Relaxed structures: C2/m CoGe(001) on P4/nmm ZrSiS(001)

3 cells of CoGe(001) on 5 of ZrSiS(001), with [130] along [120]; the film is strained by +0.9% and −3.0% in the plane and +0.7% along its normal. The learned potential PET-MAD placed the film on the substrate, for up to three pairs of terminations. DFT then relaxed up to 6 Å on each side of the interface, with the rest of the substrate held and the rest of the film rigid, and the same atoms of each slab alone.

The interface (36 Co, 36 Ge, 20 S, 20 Si and 20 Zr atoms), relaxed in r2SCAN+rVV10:
132
Lattice="3.5438 7.0876 0 -7.0876 3.5438 0 0 0 43.2" pbc="T T F"
S -5.315 3.546 6.918
S -1.771 3.546 6.918
S 1.773 3.546 6.918
S -1.771 7.09 6.918
S 1.773 7.09 6.918
Zr -3.542 1.774 7.874
Zr 0.002 1.774 7.874
Zr -3.542 5.317 7.874
Zr 0.002 5.317 7.874
Zr -3.542 8.861 7.874
Si -0.002 0.001 10.035
Si -1.772 1.772 10.035
Si -3.546 3.545 10.035
Si -0.002 3.545 10.035
Si -5.316 5.316 10.035
Si -1.772 5.316 10.035
Si 1.772 5.316 10.035
Si -3.546 7.088 10.035
Si -0.002 7.088 10.035
Si -1.772 8.859 10.035
Zr -5.316 3.544 12.196
Zr -1.772 3.544 12.196
Zr 1.772 3.544 12.196
Zr -1.772 7.088 12.196
Zr 1.772 7.088 12.196
S -3.544 1.772 13.08
S 0 1.772 13.08
S -3.544 5.316 13.08
S 0 5.316 13.08
S -3.544 8.86 13.08
S -5.316 3.544 15.063
S -1.772 3.544 15.063
S 1.772 3.544 15.063
S -1.772 7.088 15.063
S 1.772 7.088 15.063
Zr -3.544 1.772 15.947
Zr 0 1.772 15.947
Zr -3.544 5.316 15.947
Zr 0 5.316 15.947
Zr -3.544 8.86 15.947
Si -1.774 1.785 18.133
Si -7.081 3.542 18.125
Si -0.013 3.554 18.125
Si -5.321 5.307 18.128
Si -1.776 5.323 18.146
Si 1.771 5.317 18.107
Si -3.548 7.075 18.131
Si 0.009 7.097 18.137
Si -1.77 8.846 18.144
Si -3.552 3.542 18.157
Zr -5.339 3.526 20.335
Zr 1.761 3.546 20.26
Zr -1.791 3.571 20.328
Zr -1.769 7.074 20.339
Zr 1.792 7.085 20.275
S 0.006 1.835 21.247
S 0.042 5.339 21.233
S -3.561 8.791 21.192
S -3.509 1.763 21.339
S -3.622 5.285 21.326
Co -3.771 7.098 22.625
Co -3.786 3.541 22.748
Co 0.467 7.003 22.654
Ge -1.601 6.857 23.65
Ge -0.109 2.399 23.738
Ge -5.944 3.116 23.664
Ge 1.812 5.339 23.708
Ge -2.678 1.852 24.061
Ge -3.683 5.447 24.293
Co 2.61 7.408 24.405
Co -1.807 3.98 24.557
Co -3.189 8.182 24.718
Co 1.635 3.366 24.933
Co 0.308 6.829 25.094
Co -4.155 3.307 25.198
Co -1.944 6.153 26.017
Co -0.532 2.423 26.141
Ge 0.072 4.764 26.075
Ge -1.075 8.362 26.214
Co -2.952 9.923 26.196
Ge -5.534 4.923 26.263
Ge 2.085 7.412 26.708
Ge -2.488 3.872 26.816
Ge -3.774 7.525 26.827
Co -4.601 3.195 27.629
Co 1.236 3.297 27.571
Co 0.035 6.716 27.572
Ge -0.87 2.519 28.492
Ge -2.051 6.063 28.492
Ge -3.232 9.607 28.492
Ge -4.745 5.162 28.987
Ge 1.162 5.162 28.987
Ge -0.02 8.705 28.987
Co -2.795 3.854 29.205
Co -3.976 7.398 29.205
Co 1.93 7.398 29.205
Co -5.042 3.096 30.043
Co 0.864 3.096 30.043
Co -0.317 6.64 30.043
Co -1.388 2.342 30.874
Co -2.57 5.886 30.874
Co -3.751 9.43 30.874
Ge -6.525 4.575 31.095
Ge -0.619 4.575 31.095
Ge -1.8 8.118 31.095
Ge -3.332 3.666 31.56
Ge -4.514 7.209 31.56
Ge 1.393 7.209 31.56
Co -5.461 2.962 32.478
Co 0.445 2.962 32.478
Co -0.736 6.505 32.478
Ge -1.659 2.258 33.266
Ge -2.84 5.802 33.266
Ge -4.021 9.346 33.266
Co -3.578 3.59 33.946
Ge -5.518 4.913 33.879
Ge 0.388 4.913 33.879
Co -4.76 7.134 33.946
Co 1.147 7.134 33.946
Ge -0.793 8.456 33.879
Co 0.057 2.833 34.973
Co -1.124 6.377 34.973
Co -2.306 9.921 34.973
Co -2.336 2.034 35.548
Co -3.518 5.578 35.548
Co 2.389 5.578 35.548
Ge -0.463 0.691 35.688
Ge -1.644 4.235 35.688
Ge -2.825 7.778 35.688
Ge -4.085 3.419 36.336
Ge -5.266 6.963 36.336
Ge 0.64 6.963 36.336

The strained slab of C2/m CoGe(001) alone (36 Co and 36 Ge atoms), relaxed in r2SCAN+rVV10:
72
Lattice="3.5438 7.0876 0 -7.0876 3.5438 0 0 0 26.88" pbc="T T F"
Co -4.131 3.411 6.695
Co -5.311 6.953 6.696
Co 0.595 6.951 6.695
Ge -0.226 2.742 7.474
Ge -1.407 6.284 7.473
Ge -2.59 9.832 7.474
Ge -2.729 1.908 7.699
Ge -3.908 5.453 7.703
Ge 1.999 5.452 7.703
Co -0.857 0.564 8.328
Co -2.037 4.106 8.328
Co -3.216 7.652 8.328
Co -4.262 3.365 9.018
Co 1.645 3.366 9.019
Co 0.462 6.909 9.018
Co -0.635 2.606 9.892
Co -1.818 6.148 9.891
Co -2.999 9.694 9.891
Ge -5.772 4.83 10.019
Ge 0.134 4.831 10.019
Ge -1.048 8.374 10.018
Ge -2.57 3.929 10.619
Ge -3.751 7.473 10.619
Ge 2.154 7.474 10.619
Co -4.683 3.222 11.448
Co 1.223 3.223 11.448
Co 0.042 6.767 11.448
Ge -0.896 2.521 12.321
Ge -2.078 6.065 12.321
Ge -3.259 9.608 12.321
Ge -4.771 5.163 12.816
Ge 1.135 5.163 12.816
Ge -0.046 8.707 12.816
Co -2.821 3.855 13.034
Co -4.002 7.399 13.034
Co 1.904 7.399 13.034
Co -5.069 3.097 13.872
Co 0.837 3.098 13.872
Co -0.344 6.641 13.872
Co -1.415 2.344 14.703
Co -2.596 5.887 14.703
Co -3.777 9.431 14.703
Ge -6.552 4.576 14.924
Ge -0.645 4.576 14.924
Ge -1.827 8.12 14.924
Ge -3.359 3.667 15.389
Ge -4.54 7.211 15.389
Ge 1.366 7.211 15.389
Co -5.487 2.963 16.307
Co 0.419 2.963 16.307
Co -0.762 6.507 16.307
Ge -1.685 2.26 17.095
Ge -2.866 5.804 17.095
Ge -4.048 9.348 17.095
Ge -5.544 4.914 17.708
Ge 0.362 4.914 17.708
Ge -0.819 8.458 17.708
Co -3.605 3.592 17.775
Co -4.786 7.136 17.775
Co 1.12 7.136 17.775
Co 0.031 2.835 18.802
Co -1.151 6.379 18.802
Co -2.332 9.922 18.802
Co -2.363 2.035 19.377
Co -3.544 5.579 19.377
Co 2.362 5.579 19.377
Ge -0.489 0.692 19.517
Ge -1.67 4.236 19.517
Ge -2.851 7.78 19.517
Ge -4.111 3.421 20.165
Ge -5.293 6.965 20.165
Ge 0.614 6.965 20.165

The interface (36 Co, 36 Ge, 20 S, 20 Si and 20 Zr atoms), relaxed in r2SCAN+rVV10:
132
Lattice="3.5438 7.0876 0 -7.0876 3.5438 0 0 0 43.2" pbc="T T F"
S -5.315 3.546 6.718
S -1.771 3.546 6.718
S 1.773 3.546 6.718
S -1.771 7.09 6.718
S 1.773 7.09 6.718
Zr -3.542 1.774 7.674
Zr 0.002 1.774 7.674
Zr -3.542 5.317 7.674
Zr 0.002 5.317 7.674
Zr -3.542 8.861 7.674
Si -0.002 0.001 9.835
Si -1.772 1.772 9.835
Si -3.546 3.545 9.835
Si -0.002 3.545 9.835
Si -5.316 5.316 9.835
Si -1.772 5.316 9.835
Si 1.772 5.316 9.835
Si -3.546 7.088 9.835
Si -0.002 7.088 9.835
Si -1.772 8.859 9.835
Zr -5.316 3.544 11.996
Zr -1.772 3.544 11.996
Zr 1.772 3.544 11.996
Zr -1.772 7.088 11.996
Zr 1.772 7.088 11.996
S -3.544 1.772 12.88
S 0 1.772 12.88
S -3.544 5.316 12.88
S 0 5.316 12.88
S -3.544 8.86 12.88
S -5.316 3.544 14.863
S -1.772 3.544 14.863
S 1.772 3.544 14.863
S -1.772 7.088 14.863
S 1.772 7.088 14.863
Zr -3.544 1.772 15.747
Zr 0 1.772 15.747
Zr -3.544 5.316 15.747
Zr 0 5.316 15.747
Zr -3.544 8.86 15.747
Si -1.756 1.768 17.939
Si -7.084 3.545 17.943
Si -3.541 3.546 17.923
Si 0.004 3.542 17.926
Si -5.315 5.314 17.93
Si -1.774 5.315 17.924
Si 1.772 5.329 17.927
Si -3.542 7.085 17.919
Si 0.009 7.088 17.923
Si -1.773 8.859 17.917
Zr -1.761 7.11 20.045
Zr -5.301 3.543 20.092
Zr -1.756 3.537 20.063
Zr 1.773 3.549 20.071
Zr 1.769 7.067 20.124
S -3.563 1.802 20.949
S -3.543 5.31 21.001
S -0.017 5.337 21.022
S -3.517 8.803 21.008
S 0.107 1.812 21.174
Co -5.324 5.64 22.783
Co 0.691 5.645 23.023
Co -3.992 2.126 23.056
Ge -4.4 7.878 23.223
Ge 1.515 7.821 23.319
Ge -3.252 4.326 23.395
Ge -5.916 3.366 23.738
Ge -1.249 7.027 23.739
Ge -0.007 3.47 23.807
Co -2.038 2.704 24.523
Co 2.647 6.237 24.542
Co -3.34 6.286 24.496
Ge -5.431 5.548 25.421
Ge 0.476 5.595 25.454
Ge -0.692 9.084 25.453
Ge -1.005 1.119 25.959
Ge -2.2 4.661 25.954
Ge -3.381 8.207 25.975
Co -0.245 3.348 26.195
Co -6.162 3.351 26.169
Co -1.472 6.867 26.157
Co -2.534 2.578 26.971
Co -3.727 6.118 26.975
Co 2.19 6.138 26.986
Co -5.991 5.362 27.837
Co -0.084 5.387 27.831
Co -1.263 8.906 27.819
Ge -4.055 4.04 27.993
Ge 1.843 4.044 27.985
Ge 0.683 7.599 28.015
Ge -0.833 3.151 28.535
Ge -2.014 6.695 28.535
Ge -3.196 10.239 28.535
Co -2.937 2.448 29.401
Co -4.118 5.992 29.401
Co 1.788 5.992 29.401
Ge 0.865 1.75 30.266
Ge -0.316 5.294 30.266
Ge -1.498 8.837 30.266
Ge -3.01 4.392 30.762
Ge -4.191 7.936 30.762
Ge 1.715 7.936 30.762
Co -1.06 3.084 30.979
Co -2.241 6.628 30.979
Co -3.423 10.172 30.979
Co -3.335 2.315 31.817
Co -4.516 5.859 31.817
Co 1.391 5.859 31.817
Co 0.291 1.558 32.623
Co -0.89 5.102 32.623
Co -2.071 8.646 32.623
Ge -4.836 3.786 32.885
Ge 1.07 3.786 32.885
Ge -0.111 7.329 32.885
Ge -1.639 2.883 33.34
Ge -2.82 6.426 33.34
Ge 3.086 6.427 33.34
Co -3.769 2.173 34.246
Co -4.95 5.716 34.246
Co 0.956 5.716 34.246
Ge -0.042 1.448 35.044
Ge -1.224 4.992 35.044
Ge -2.405 8.536 35.044
Co -1.895 2.801 35.66
Co -3.076 6.345 35.66
Co 2.83 6.345 35.66
Ge -3.898 4.101 35.821
Ge 2.009 4.101 35.821
Ge 0.828 7.645 35.821
Co -5.518 5.528 36.537
Co 0.388 5.528 36.537
Co -0.793 9.072 36.537

The strained slab of C2/m CoGe(001) alone (36 Co and 36 Ge atoms), relaxed in r2SCAN+rVV10:
72
Lattice="3.5438 7.0876 0 -7.0876 3.5438 0 0 0 26.88" pbc="T T F"
Co -4.035 2.085 6.776
Co -5.217 5.628 6.776
Co 0.69 5.628 6.776
Ge -3.316 4.293 6.897
Ge -4.497 7.837 6.897
Ge 1.41 7.837 6.897
Ge -5.956 3.413 7.274
Ge -0.049 3.413 7.274
Ge -1.23 6.957 7.274
Co -2.1 2.73 8.064
Co -3.282 6.274 8.064
Co 2.625 6.274 8.064
Ge -5.474 5.543 9.066
Ge 0.433 5.543 9.066
Ge -0.749 9.087 9.066
Ge -1.032 1.117 9.496
Ge -2.213 4.661 9.496
Ge -3.394 8.205 9.496
Co -6.192 3.334 9.756
Co -0.285 3.335 9.756
Co -1.467 6.878 9.756
Co -2.548 2.58 10.524
Co -3.729 6.124 10.524
Co 2.177 6.124 10.524
Co -5.988 5.371 11.408
Co -0.082 5.371 11.408
Co -1.263 8.915 11.408
Ge -4.045 4.05 11.573
Ge 1.862 4.05 11.573
Ge 0.68 7.594 11.573
Ge -0.836 3.151 12.104
Ge -2.018 6.695 12.104
Ge -3.199 10.238 12.104
Co -2.94 2.448 12.97
Co -4.122 5.992 12.97
Co 1.785 5.992 12.97
Ge 0.862 1.75 13.835
Ge -0.32 5.293 13.835
Ge -1.501 8.837 13.835
Ge -3.013 4.392 14.33
Ge -4.195 7.935 14.33
Ge 1.712 7.935 14.33
Co -1.063 3.084 14.548
Co -2.245 6.628 14.548
Co -3.426 10.172 14.548
Co -3.338 2.315 15.386
Co -4.519 5.859 15.386
Co 1.387 5.859 15.386
Co 0.288 1.558 16.192
Co -0.893 5.102 16.192
Co -2.075 8.645 16.192
Ge -4.839 3.785 16.454
Ge 1.067 3.785 16.454
Ge -0.114 7.329 16.454
Ge -1.642 2.882 16.909
Ge -2.823 6.426 16.909
Ge 3.083 6.426 16.909
Co -3.772 2.172 17.815
Co -4.954 5.716 17.815
Co 0.953 5.716 17.815
Ge -0.046 1.448 18.613
Ge -1.227 4.992 18.613
Ge -2.408 8.536 18.613
Co -1.898 2.801 19.229
Co -3.08 6.345 19.229
Co 2.827 6.345 19.229
Ge -3.901 4.101 19.39
Ge 2.006 4.101 19.39
Ge 0.824 7.644 19.39
Co -5.521 5.528 20.106
Co 0.385 5.528 20.106
Co -0.797 9.072 20.106

The interface (36 Co, 36 Ge, 20 S, 20 Si and 20 Zr atoms), relaxed in r2SCAN+rVV10:
132
Lattice="3.5438 7.0876 0 -7.0876 3.5438 0 0 0 43.2" pbc="T T F"
S -5.315 3.546 6.681
S -1.771 3.546 6.681
S 1.773 3.546 6.681
S -1.771 7.09 6.681
S 1.773 7.09 6.681
Zr -3.542 1.774 7.636
Zr 0.002 1.774 7.636
Zr -3.542 5.317 7.636
Zr 0.002 5.317 7.636
Zr -3.542 8.861 7.636
Si -0.002 0.001 9.797
Si -1.772 1.772 9.798
Si -3.546 3.545 9.797
Si -0.002 3.545 9.797
Si -5.316 5.316 9.798
Si -1.772 5.316 9.798
Si 1.772 5.316 9.798
Si -3.546 7.088 9.797
Si -0.002 7.088 9.797
Si -1.772 8.859 9.798
Zr -5.316 3.544 11.958
Zr -1.772 3.544 11.958
Zr 1.772 3.544 11.958
Zr -1.772 7.088 11.958
Zr 1.772 7.088 11.958
S -3.544 1.772 12.843
S 0 1.772 12.843
S -3.544 5.316 12.843
S 0 5.316 12.843
S -3.544 8.86 12.843
S -5.316 3.544 14.825
S -1.772 3.544 14.825
S 1.772 3.544 14.825
S -1.772 7.088 14.825
S 1.772 7.088 14.825
Zr -3.544 1.772 15.709
Zr 0 1.772 15.709
Zr -3.544 5.316 15.709
Zr 0 5.316 15.709
Zr -3.544 8.86 15.709
Si -1.776 1.768 17.893
Si -3.548 3.537 17.898
Si -0.004 3.543 17.885
Si -5.314 5.308 17.889
Si -1.778 5.304 17.892
Si 1.768 5.317 17.889
Si -3.547 7.08 17.886
Si -0.001 7.082 17.887
Si 3.54 7.081 17.889
Si -1.772 8.854 17.89
Zr -5.319 3.539 20.044
Zr 1.75 3.536 20.03
Zr -1.777 7.058 20.02
Zr -1.771 3.526 20.067
Zr 1.775 7.103 20.061
S 0.016 1.791 20.942
S -3.519 8.829 20.937
S -0.027 5.335 20.986
S -0.015 8.801 21.043
S -3.617 5.249 21.089
Ge -2.08 3.536 23.07
Ge 2.408 7.104 23.192
Co 0.438 8.455 23.193
Co -4.093 5.046 23.269
Ge -3.514 7.38 23.254
Ge -0.094 6.231 23.656
Ge 1.113 2.78 23.763
Ge -4.784 2.819 23.869
Co 1.78 4.981 24.166
Co -6.458 4.207 24.549
Co -1.681 7.692 24.548
Co -0.542 4.177 24.612
Co -2.884 3.377 25.31
Co -4.029 6.778 25.515
Co 1.772 7.133 25.472
Ge -3.346 9.151 25.542
Ge -2.068 5.613 25.648
Ge -0.866 2.125 25.686
Ge -4.763 4.673 26.223
Ge -0.082 8.332 26.226
Ge 1.11 4.723 26.318
Co 0.169 0.421 27.01
Co -1.063 4.013 27.038
Co -2.215 7.602 27.008
Ge -3.142 3.311 27.933
Ge -4.307 6.836 27.937
Ge 1.581 6.882 27.933
Ge 0.061 2.407 28.406
Ge -1.12 5.951 28.406
Ge -2.301 9.494 28.406
Co -5.076 4.643 28.624
Co 0.83 4.643 28.624
Co -0.351 8.187 28.624
Co -0.236 0.341 29.461
Co -1.418 3.885 29.461
Co -2.599 7.429 29.461
Co -3.67 3.131 30.293
Co -4.851 6.675 30.293
Co 1.055 6.675 30.293
Ge -1.72 1.82 30.514
Ge -2.901 5.364 30.514
Ge -4.082 8.908 30.514
Ge -5.593 4.462 31.007
Ge 0.313 4.462 31.007
Ge -0.868 8.006 31.007
Co -1.816 3.757 31.875
Co -2.998 7.301 31.875
Co 2.909 7.301 31.875
Ge -3.936 3.048 32.711
Ge -5.118 6.592 32.711
Ge 0.789 6.592 32.711
Ge -0.747 2.146 33.291
Ge -1.928 5.69 33.291
Ge -3.11 9.233 33.291
Co -5.875 4.374 33.413
Co 0.032 4.374 33.413
Co -1.15 7.917 33.413
Co -2.265 3.609 34.299
Co -3.446 7.153 34.299
Co 2.46 7.153 34.299
Co -4.537 2.849 35.005
Co 1.369 2.849 35.005
Co 0.188 6.393 35.005
Ge -2.636 1.516 35.554
Ge -3.817 5.059 35.554
Ge 2.089 5.059 35.554
Ge -6.356 4.212 35.814
Ge -0.45 4.212 35.814
Ge -1.631 7.756 35.814
Co -2.459 3.542 36.611
Co -3.641 7.086 36.611
Co 2.266 7.086 36.611

The strained slab of C2/m CoGe(001) alone (36 Co and 36 Ge atoms), relaxed in r2SCAN+rVV10:
72
Lattice="3.5438 7.0876 0 -7.0876 3.5438 0 0 0 26.88" pbc="T T F"
Ge -2.478 3.507 6.68
Ge -3.66 7.05 6.68
Ge 2.247 7.051 6.68
Ge -4.883 2.705 7.302
Ge 1.023 2.705 7.303
Ge -0.158 6.249 7.303
Co -4.185 4.906 7.562
Co 1.721 4.907 7.562
Co 0.54 8.45 7.562
Co -6.584 4.107 8.051
Co -0.677 4.107 8.051
Co -1.859 7.65 8.051
Ge -0.994 2.032 9.148
Co -2.925 3.358 9.115
Ge -2.175 5.576 9.148
Co -4.106 6.902 9.115
Co 1.8 6.902 9.115
Ge -3.357 9.12 9.148
Ge -4.844 4.687 9.8
Ge 1.062 4.687 9.8
Ge -0.119 8.231 9.8
Co 0.14 0.439 10.559
Co -1.041 3.983 10.559
Co -2.223 7.527 10.559
Ge -3.164 3.282 11.501
Ge -4.345 6.826 11.501
Ge 1.561 6.826 11.502
Ge 0.036 2.374 11.959
Ge -1.145 5.917 11.959
Ge -2.327 9.461 11.959
Co -5.102 4.61 12.176
Co 0.804 4.61 12.176
Co -0.377 8.154 12.176
Co -0.262 0.308 13.014
Co -1.443 3.852 13.014
Co -2.625 7.396 13.014
Co -3.696 3.098 13.845
Co -4.877 6.642 13.845
Co 1.029 6.642 13.845
Ge -1.745 1.787 14.066
Ge -2.926 5.33 14.066
Ge -4.107 8.874 14.066
Ge -5.619 4.429 14.559
Ge 0.288 4.429 14.559
Ge -0.894 7.973 14.559
Co -1.842 3.724 15.427
Co -3.023 7.268 15.427
Co 2.883 7.268 15.427
Ge -3.962 3.015 16.263
Ge -5.143 6.559 16.263
Ge 0.763 6.559 16.263
Ge -0.773 2.113 16.844
Ge -1.954 5.656 16.844
Ge -3.135 9.2 16.844
Co -5.9 4.34 16.966
Co 0.006 4.34 16.966
Co -1.175 7.884 16.966
Co -2.29 3.576 17.852
Co -3.471 7.12 17.852
Co 2.435 7.12 17.852
Co -4.562 2.816 18.558
Co 1.344 2.816 18.558
Co 0.163 6.359 18.558
Ge -2.662 1.482 19.107
Ge -3.843 5.026 19.107
Ge 2.063 5.026 19.107
Ge -6.382 4.179 19.367
Ge -0.475 4.179 19.367
Ge -1.657 7.723 19.367
Co -2.485 3.509 20.164
Co -3.666 7.053 20.164
Co 2.24 7.053 20.164
